Relaxed structures: Fddd RuAl2(001) on R-3c AlF3(0001)

2 cells of RuAl2(001) on 2 of AlF3(0001), with [110] along [11-20]; the film is strained by +4.3% and +2.0% in the plane and −1.2% along its normal. The learned potential PET-MAD placed the film on the substrate, for up to three pairs of terminations. DFT then relaxed up to 6 Å on each side of the interface, with the rest of the substrate held and the rest of the film rigid, and the same atoms of each slab alone.

The interface (62 Al, 54 F and 22 Ru atoms), relaxed in r2SCAN+rVV10:
138
Lattice="-2.3976 4.1527 0 -7.1927 -4.1527 0 0 0 56" pbc="T T F"
F -7.158 1.402 6.685
F -2.073 2.295 6.894
F -3.46 0.077 7.283
Al -2.571 1.254 8.07
Al -4.777 -2.737 8.296
F -6.3 -2.504 9.098
F -6.731 -0.065 9.087
F -3.857 -1.637 9.244
F -1.841 0.026 9.211
F -3.912 1.683 9.182
F -1.513 2.45 9.27
Al -7.271 -1.414 10.224
Al -2.357 -1.341 10.249
F -5.776 -1.108 11.236
F -7.67 -2.777 11.303
F -3.347 -0.256 11.288
F -8.133 -0.234 11.27
F -5.297 1.395 11.266
F -3.332 3.034 11.302
Al -9.582 -0.001 12.336
Al -4.805 0.003 12.313
F -6.236 -3.041 13.367
F -4.311 -1.384 13.367
F -6.236 0.273 13.367
F -1.441 0.272 13.367
F -3.839 1.112 13.367
F -1.913 2.768 13.367
Al -4.795 -2.768 14.407
Al -2.398 1.384 14.407
F -5.752 -1.657 15.447
F -7.677 0 15.447
F -2.882 0 15.447
F -5.752 1.657 15.447
F -0.957 1.657 15.447
F -3.354 2.496 15.447
Al -7.193 -1.384 16.487
Al -2.398 -1.384 16.487
F -6.708 -2.768 17.527
F -8.634 -1.112 17.527
F -3.839 -1.112 17.527
F -6.236 -0.272 17.527
F -1.441 -0.272 17.527
F -4.311 1.384 17.527
Al -4.795 0 18.567
Al 0 0 18.567
F -5.28 -1.384 19.607
F -8.149 0.272 19.607
F -3.354 0.272 19.607
F -5.752 1.112 19.607
F -0.956 1.112 19.607
F -2.882 2.768 19.607
Al -2.383 1.378 20.635
Al -4.816 -2.769 20.668
F -3.825 -1.606 21.612
F -1.809 -0.026 21.618
F -3.837 1.625 21.647
F -6.248 -2.446 21.735
F -6.822 0.007 21.763
F -1.478 2.442 21.778
Al -4.761 2.786 22.64
Al -7.257 -1.423 22.847
F -3.301 -0.109 23.53
F -5.412 1.405 23.588
F -5.807 -1.005 23.824
F -3.404 2.937 23.82
F -7.524 -2.84 23.948
F -8.224 -0.433 23.995
Al -4.67 0.112 24.558
Al -2.547 3.985 25.081
F -4.221 -1.154 25.613
F -1.88 0.328 25.615
F -4.483 1.381 25.747
Al -1.851 0.577 27.451
Al -6.777 -2.27 27.597
Ru -9.108 -0.798 27.629
Al -4.348 1.838 27.578
Ru -4.38 -0.944 27.748
Al -6.766 0.491 27.72
Al -5.551 -1.545 29.839
Al -3.108 -0.201 29.753
Ru -5.516 1.182 29.829
Ru -0.749 1.212 29.814
Al -3.149 2.639 29.771
Al -7.962 -0.257 29.857
Al -6.755 -3.572 31.984
Al -4.321 -2.33 31.983
Ru -6.734 -0.88 31.989
Ru -1.943 -0.875 31.966
Al -4.319 0.531 31.966
Al -1.957 1.864 31.964
Ru -5.538 -2.957 34.136
Al -7.937 -1.522 34.138
Al -3.141 -1.522 34.138
Al -5.534 -0.239 34.136
Al -0.739 -0.239 34.136
Ru -3.14 1.196 34.136
Al -6.734 -2.316 36.305
Ru -4.338 -0.881 36.305
Al -6.738 0.554 36.302
Al -1.942 0.554 36.302
Al -4.336 1.837 36.305
Ru -1.941 3.272 36.305
Al -5.539 -1.522 38.472
Al -7.931 -0.239 38.47
Al -3.136 -0.239 38.47
Ru -5.538 1.196 38.47
Ru -0.743 1.196 38.47
Al -3.141 2.631 38.472
Al -6.738 -3.599 40.637
Al -4.336 -2.316 40.639
Ru -6.736 -0.881 40.64
Ru -1.941 -0.881 40.64
Al -4.34 0.554 40.637
Al -1.939 1.837 40.639
Ru -5.538 -2.957 42.805
Al -7.937 -1.522 42.807
Al -3.141 -1.522 42.807
Al -5.534 -0.239 42.805
Al -0.739 -0.239 42.805
Ru -3.14 1.196 42.805
Ru -4.34 -0.881 44.948
Ru -1.942 3.272 44.948
Al -6.734 -2.316 44.969
Al -6.74 0.553 44.968
Al -1.945 0.553 44.968
Al -4.336 1.836 44.969
Al -5.529 -1.53 47.147
Al -7.941 -0.237 47.147
Al -3.146 -0.237 47.147
Ru -5.536 1.194 47.074
Ru -0.741 1.194 47.074
Al -3.131 2.623 47.147
Ru -6.73 -0.882 49.184
Ru -1.935 -0.882 49.184
Al -6.773 -3.621 49.359
Al -4.297 -2.288 49.358
Al -4.376 0.531 49.359
Al -1.899 1.864 49.358

The strained slab of Fddd RuAl2(001) alone (44 Al and 22 Ru atoms), relaxed in r2SCAN+rVV10:
66
Lattice="-2.3976 4.1527 0 -7.1927 -4.1527 0 0 0 35.84" pbc="T T F"
Al -6.78 -2.314 7.062
Al -6.725 0.502 7.062
Al -1.93 0.502 7.062
Al -4.383 1.839 7.062
Ru -4.356 -0.905 7.171
Ru -1.958 3.247 7.171
Al -5.558 -1.555 9.258
Al -7.949 -0.255 9.257
Al -3.153 -0.255 9.257
Ru -5.554 1.172 9.277
Ru -0.759 1.172 9.277
Al -3.16 2.598 9.258
Al -6.754 -3.622 11.425
Al -4.354 -2.338 11.426
Ru -6.753 -0.904 11.427
Ru -1.958 -0.904 11.427
Al -4.356 0.531 11.425
Al -1.956 1.815 11.426
Ru -5.555 -2.98 13.586
Al -7.953 -1.545 13.588
Al -3.158 -1.545 13.588
Al -5.551 -0.262 13.586
Al -0.755 -0.262 13.586
Ru -3.157 1.173 13.586
Al -6.751 -2.339 15.755
Ru -4.355 -0.903 15.755
Al -6.754 0.531 15.752
Al -1.959 0.531 15.752
Al -4.353 1.814 15.755
Ru -1.958 3.249 15.755
Al -5.556 -1.545 17.922
Al -7.948 -0.262 17.92
Al -3.153 -0.262 17.92
Ru -5.555 1.173 17.92
Ru -0.76 1.173 17.92
Al -3.158 2.608 17.922
Al -6.754 -3.622 20.087
Al -4.353 -2.339 20.089
Ru -6.753 -0.903 20.09
Ru -1.958 -0.903 20.09
Al -4.357 0.531 20.087
Al -1.955 1.814 20.089
Ru -5.555 -2.98 22.255
Al -7.953 -1.545 22.257
Al -3.158 -1.545 22.257
Al -5.551 -0.262 22.255
Al -0.755 -0.262 22.255
Ru -3.157 1.173 22.255
Al -6.751 -2.339 24.419
Ru -4.357 -0.904 24.398
Al -6.757 0.53 24.418
Al -1.962 0.53 24.418
Al -4.353 1.813 24.419
Ru -1.959 3.249 24.398
Ru -5.552 1.172 26.524
Ru -0.757 1.172 26.524
Al -5.546 -1.553 26.597
Al -7.958 -0.26 26.596
Al -3.163 -0.26 26.596
Al -3.148 2.6 26.597
Ru -6.747 -0.905 28.634
Ru -1.952 -0.905 28.634
Al -6.79 -3.644 28.809
Al -4.314 -2.311 28.808
Al -4.392 0.508 28.809
Al -1.916 1.841 28.808

The interface (62 Al, 54 F and 22 Ru atoms), relaxed in r2SCAN+rVV10:
138
Lattice="-2.3976 4.1527 0 -7.1927 -4.1527 0 0 0 57.6" pbc="T T F"
F -2.371 1.571 6.897
Al -2.343 1.439 8.522
F -6.399 -2.195 9.174
F -3.754 -1.42 9.245
F -8.692 -1.428 9.323
F -1.697 0.048 9.282
F -3.857 1.643 9.29
Al -2.476 -1.363 10.32
Al -7.207 -1.459 10.424
F -7.749 -2.789 11.431
F -5.763 -1.04 11.357
F -8.123 -0.228 11.354
F -3.304 -0.188 11.435
F -5.307 1.412 11.395
F -3.36 3.021 11.369
Al -4.786 0.036 12.427
Al -2.408 4.12 12.435
F -6.241 -3.057 13.463
F -4.329 -1.379 13.46
F -1.441 0.239 13.498
F -6.237 0.275 13.479
F -3.849 1.143 13.495
F -1.882 2.746 13.453
Al -4.795 -2.768 14.522
Al -2.398 1.384 14.522
F -5.752 -1.657 15.562
F -7.677 0 15.562
F -2.882 0 15.562
F -5.752 1.657 15.562
F -0.957 1.657 15.562
F -3.354 2.496 15.562
Al -7.193 -1.384 16.602
Al -2.398 -1.384 16.602
F -6.708 -2.768 17.642
F -8.634 -1.112 17.642
F -3.839 -1.112 17.642
F -6.236 -0.272 17.642
F -1.441 -0.272 17.642
F -4.311 1.384 17.642
Al -4.795 0 18.682
Al 0 0 18.682
F -5.28 -1.384 19.722
F -8.149 0.272 19.722
F -3.354 0.272 19.722
F -5.752 1.112 19.722
F -0.956 1.112 19.722
F -2.882 2.768 19.722
Al -4.795 -2.768 20.762
Al -2.398 1.384 20.762
F -6.231 -2.47 21.808
F -3.819 -1.662 21.805
F -6.713 0.005 21.806
F -1.896 -0.016 21.789
F -3.839 1.602 21.818
F -1.46 2.52 21.79
Al -4.754 2.743 22.836
Al -7.222 -1.369 22.852
F -7.722 -2.765 23.832
F -5.784 -1.092 23.911
F -3.324 -0.309 23.869
F -8.144 -0.239 23.912
F -5.344 1.36 23.907
F -3.318 3.027 23.866
Al -4.73 -0.028 24.856
Al -7.189 -4.075 24.962
F -1.614 0.232 25.803
F -3.917 1.233 25.839
F -1.919 2.799 26.005
F -6.47 -3.023 26.087
F -4.749 -0.991 26.229
Al -2.463 1.369 26.851
F -4.002 2.759 27.715
Al -6.622 -2.594 28.943
Al -4.436 -1.15 29.025
Ru -1.954 0.407 29.103
Al -4.296 1.572 29.064
Ru -6.723 0.343 29.197
Al -1.734 2.953 29.195
Al -3.151 -0.328 31.227
Al -0.72 1.014 31.242
Ru -3.148 2.413 31.23
Ru -5.553 -1.753 31.281
Al -7.902 -0.253 31.323
Al -5.52 0.999 31.266
Ru -6.754 -3.82 33.431
Al -4.34 -2.388 33.425
Al -6.735 -1.122 33.442
Al -1.949 -1.09 33.412
Ru -4.339 0.335 33.42
Al -1.955 1.765 33.414
Al -5.542 -3.178 35.585
Ru -7.944 -1.743 35.585
Ru -3.149 -1.743 35.585
Al -5.547 -0.309 35.587
Al -0.752 -0.309 35.587
Al -3.145 0.975 35.585
Al -6.746 -2.385 37.751
Al -4.345 -1.102 37.754
Ru -6.744 0.333 37.754
Ru -1.949 0.333 37.754
Al -4.348 1.767 37.751
Al -1.947 3.05 37.754
Ru -5.546 -1.743 39.919
Al -7.945 -0.309 39.921
Al -3.15 -0.309 39.921
Al -5.542 0.975 39.919
Al -0.747 0.975 39.919
Ru -3.149 2.409 39.919
Ru -6.744 -3.82 42.089
Al -4.348 -2.385 42.086
Al -6.742 -1.102 42.088
Al -1.947 -1.102 42.088
Ru -4.347 0.333 42.089
Al -1.951 1.767 42.086
Al -5.542 -3.178 44.254
Ru -7.944 -1.743 44.254
Ru -3.149 -1.743 44.254
Al -5.547 -0.309 44.256
Al -0.752 -0.309 44.256
Al -3.145 0.975 44.254
Al -6.749 -2.387 46.417
Al -4.345 -1.103 46.418
Ru -6.746 0.333 46.397
Ru -1.951 0.333 46.397
Al -4.351 1.766 46.417
Al -1.947 3.05 46.418
Ru -5.544 -1.745 48.523
Ru -3.147 2.408 48.523
Al -7.935 -0.316 48.596
Al -3.14 -0.316 48.596
Al -5.552 0.976 48.596
Al -0.757 0.976 48.596
Ru -6.739 -3.822 50.633
Ru -4.341 0.331 50.633
Al -4.384 -2.408 50.808
Al -6.703 -1.075 50.807
Al -1.908 -1.075 50.807
Al -1.986 1.745 50.808
